Relaxed structures from a DFT study of a regular Hf-O bond near the interface of HfO2/nitrided SiO2 on Si(001)

They can include metastable forms and reference structures, such as a clean host or a free molecule. Learned potentials proposed many of the starting structures, and made any amorphous part.

A reaction's end (H6Hf33N8O122Si124), relaxed in HSE06:
293
Lattice="10.8885 0 0 0 10.8885 0 0.129 1.8907 38.3862" pbc="T T T"
O 0.203 6.128 0.013
O 2.231 8.229 0.072
Si 6.503 1.267 0.305
Si 1.651 2.253 0.274
Si 7.002 7.492 0.34
Si 9.93 5.003 0.354
Si 9.136 9.778 0.356
Si 4.693 10.58 0.426
Si 3.829 4.446 0.524
Si 1.193 7.168 0.822
Si 2.796 0.587 1.519
Si 5.521 3.155 1.507
Si 0.032 3.293 1.638
Si 8.214 5.978 1.643
Si 5.458 8.713 1.647
Si 8.1 0.435 1.782
Si 10.75 8.761 1.774
Si 2.701 5.872 1.989
Si 6.829 4.566 2.916
Si 1.389 10.135 2.928
Si 4.098 1.909 2.983
Si 9.53 1.901 2.958
Si 4.111 7.379 3.061
Si 9.441 7.355 3.12
Si 6.77 9.974 3.143
Si 1.291 4.523 3.212
Si 0.034 0.574 4.325
Si 8.168 3.252 4.332
Si 5.499 5.97 4.327
Si 2.702 8.75 4.346
Si 5.397 0.524 4.38
Si 2.75 3.204 4.438
Si 10.831 5.984 4.444
Si 8.127 8.677 4.499
Si 6.792 1.898 5.689
Si 4.108 4.638 5.696
Si 1.356 7.369 5.713
Si 9.55 10.092 5.698
Si 1.361 1.873 5.771
Si 9.477 4.607 5.763
Si 6.782 7.302 5.798
Si 4.044 10.076 5.753
Si 8.162 0.547 7.038
Si 2.737 5.998 7.042
Si 2.7 0.523 7.131
Si 5.446 3.271 7.052
Si 10.878 3.262 7.091
Si 8.15 5.969 7.14
Si 5.41 8.702 7.096
Si 10.874 8.72 7.06
Si 4.076 1.934 8.425
Si 9.492 1.892 8.42
Si 6.764 4.621 8.448
Si 1.368 4.653 8.409
Si 4.062 7.338 8.445
Si 9.54 7.358 8.446
Si 1.318 10.049 8.442
Si 6.809 10.081 8.415
Si 10.844 0.528 9.77
Si 5.449 0.577 9.759
Si 2.71 3.299 9.78
Si 8.151 3.281 9.756
Si 0.045 6.017 9.795
Si 5.419 5.982 9.81
Si 2.662 8.672 9.763
Si 8.157 8.712 9.784
Si 4.023 10.074 11.011
Si 1.305 1.926 11.077
Si 6.781 1.979 11.126
Si 9.543 4.633 11.075
Si 6.813 7.336 11.143
Si 4.029 4.669 11.185
Si 1.389 7.342 11.23
Si 9.53 10.042 11.158
Si 8.182 0.615 12.397
Si 5.328 8.701 12.358
Si 2.659 11.419 12.354
Si 5.406 3.333 12.512
Si 10.872 3.296 12.46
Si 8.243 5.97 12.476
Si 10.903 8.696 12.568
Si 2.742 6.008 12.658
Si 6.688 10.175 13.54
Si 3.957 1.914 13.701
Si 9.51 1.922 13.813
Si 1.383 10.109 13.848
Si 1.31 4.606 13.931
Si 6.787 4.714 13.855
Si 9.625 7.276 13.951
Si 4.149 7.413 13.991
Si 7.677 8.379 14.526
Si 5.134 11.241 14.916
Si 6.181 6.684 15.037
Si 0.212 0.794 15.125
Si 2.443 2.964 15.148
Si 8.282 3.448 15.102
Si 2.972 9.038 15.214
Si 10.611 5.579 15.403
O 9.367 4.555 15.558
O 4.126 10.141 15.558
O 1.31 1.88 15.664
H 7.598 8.896 15.955
O 5.771 1.149 16.151
H 3.14 3.512 16.333
O 10.397 10.992 16.403
O 7.686 2.876 16.507
O 6.716 6.812 16.595
O 2.358 8.559 16.64
O 0.206 5.672 16.94
Si 6.916 1.613 17.156
Si 7.89 7.838 17.371
O 9.166 8.939 17.412
O 7.936 11.285 17.355
Si 9.352 10.528 17.531
H 8.394 5.717 17.647
O 2.455 6.244 17.821
O 8.785 6.569 17.848
O 4.548 7.822 17.897
Si 2.927 7.771 17.959
Si 1.035 5.619 18.326
O 6.135 2.049 18.488
O 6.958 8.618 18.455
O 1.562 4.096 18.729
O 4.333 3.963 18.925
O 9.952 11.04 18.95
Si 5.566 8.157 19.106
Si 5.739 3.311 19.386
N 2.46 8.298 19.476
Si 2.886 4.173 19.665
N 7.024 4.3 19.716
O 0.411 6.316 19.65
O 2.846 11.009 19.917
H 8.455 6.48 20.005
O 5.906 6.852 20.018
O 4.933 9.314 20.04
Si 3.321 9.495 20.282
Si 7.107 5.84 20.361
Si 9.53 11.642 20.369
O 8.323 1.768 20.466
O 2.852 5.468 20.596
O 2.897 2.851 20.682
O 10.921 1.561 20.968
O 5.516 2.666 20.992
Hf 1.772 7.149 21.13
O 9.732 4.115 21.241
O 9.401 10.399 21.377
Hf 7.71 3.377 21.609
Hf 1.948 11.398 21.616
O 10.717 8.081 21.672
Si 4.082 2.698 21.78
Hf 9.672 6.187 21.788
N 2.698 9.364 21.893
Si 10.583 2.9 21.958
N 7.432 5.514 22.004
O 8.293 8.064 22.112
Si 9.55 9.066 22.229
O 0.642 5.741 22.334
O 3.584 1.337 22.528
O 1.074 3.202 22.67
O 9.328 2.376 22.855
O 4.068 3.893 22.872
O 2.927 6.656 22.894
O 5.424 8.077 23.131
Hf 7.032 7.066 23.42
Hf 2.13 4.859 23.469
O 1.362 11.2 23.547
O 6.994 3.236 23.551
Hf 3.574 8.431 23.708
O 9.23 6.236 23.819
O 9.668 9.526 23.787
O 1.415 8.277 24.369
Hf 5.328 4.03 24.621
Hf 3.043 12.065 24.633
O 4.905 2.02 24.704
Hf 8.364 2.187 24.676
O 6.352 5.779 24.92
O 7.085 11.463 24.859
O 1.062 5.554 25.047
Hf 0.54 9.905 25
O 2.014 2.904 25.137
O 3.555 10.185 25.091
O 3.582 4.801 25.218
O 7.477 8.184 25.189
O 9.812 11.705 25.188
O 9.901 3.54 25.306
Hf 8.297 9.984 25.42
Hf 9.937 5.524 25.501
O 3.703 7.553 25.549
Hf 0.321 2.176 26.083
Hf 1.92 7.147 26.066
O 1.48 11.397 26.066
O 9.93 9.324 26.335
Hf 5.759 1.314 26.539
O 7.706 2.439 26.564
O 5.319 3.49 26.694
Hf 6.913 6.742 26.687
O 3.632 1.518 26.768
O 8.481 5.61 26.776
O 1.417 8.987 26.813
Hf 3.199 3.659 26.906
O 10.856 6.612 27.135
Hf 3.039 10.306 27.247
O 5.553 8.074 27.414
O 7.709 10.754 27.355
O 5.081 10.527 27.581
O 10.204 1.697 27.744
O 1.384 3.129 27.676
O 2.602 5.868 27.713
O 5.82 5.662 28.041
O 8.077 8.106 28.112
Hf 10.06 8.421 28.085
Hf 8.27 1.649 28.388
O 6.19 1.82 28.503
Hf 6.531 9.456 28.598
Hf 4.354 7.078 28.703
O 3.064 8.713 28.702
O 1.897 11.152 28.73
O 3.855 3.722 28.913
Hf 5.902 3.785 28.853
Hf 0.893 5.688 28.944
Hf 0.715 1.89 29.293
O 10.287 9.96 29.346
O 7.896 3.5 29.361
O 0.538 7.617 29.429
O 10.663 4.065 29.556
O 5.581 8.233 29.904
Hf 1.523 9.528 30.001
O 9.534 1.658 30.117
O 7.308 10.462 30.295
O 2.041 5.598 30.444
O 4.584 5.997 30.43
O 1.931 2.826 30.698
O 5.532 3.52 30.947
Hf 9.23 3.703 30.882
Hf 3.403 4.3 30.869
O 0.849 11.528 31.019
O 8.748 5.583 31.172
O 3.015 9.754 31.213
Hf 9.74 10.838 31.325
O 0.184 9.189 31.717
Hf 5.429 7.422 31.796
Si 6.664 10.622 31.88
N 5.533 11.916 32.125
Si 6.062 2.613 32.215
O 7.758 2.691 32.36
O 10.913 3.992 32.412
N 5.684 9.344 32.417
Hf 1.132 2.171 32.493
Si 8.422 6.365 32.557
O 0.483 6.572 32.611
O 9.092 7.857 32.59
O 6.854 6.462 32.711
Hf 3.981 10.429 32.701
N 8.125 10.9 32.696
Si 10.696 8.043 32.776
N 10.154 12.382 32.806
O 3.114 3.833 32.882
O 3.954 6.927 32.973
Si 10.808 5.272 33.402
Si 8.575 12.374 33.369
O 5.607 3.409 33.556
O 2.615 12.016 33.555
O 9.224 5.53 33.71
O 2.89 9.432 34.033
Si 4.175 3.85 34.132
O 0.309 8.526 34.225
Si 3.966 6.766 34.566
O 0.672 5.017 34.811
Si 1.806 8.572 34.836
O 8.213 1.816 34.932
O 1.068 2.511 34.895
O 4.28 5.229 34.928
Si 2.518 1.742 35.066
O 2.49 7.132 35.124
O 3.707 2.786 35.267
O 5.138 7.674 35.257
Si 0.415 3.758 35.789
O 9.715 3.655 35.961
Si 8.644 2.499 36.348
O 1.573 9.266 36.263
O 2.506 11.665 36.313
Si 5.128 8.35 36.718
O 4.226 9.698 36.65
Si 2.713 10.184 36.904
O 7.372 3.106 37.173
O 1.169 3.726 37.194
O 6.57 8.756 37.313
O 9.537 12.402 37.298
H 9.549 6.381 37.443
H 4.6 12.118 37.396
O 4.464 7.274 37.7
O 2.884 5.281 38.284
O 8.226 10.5 38.288
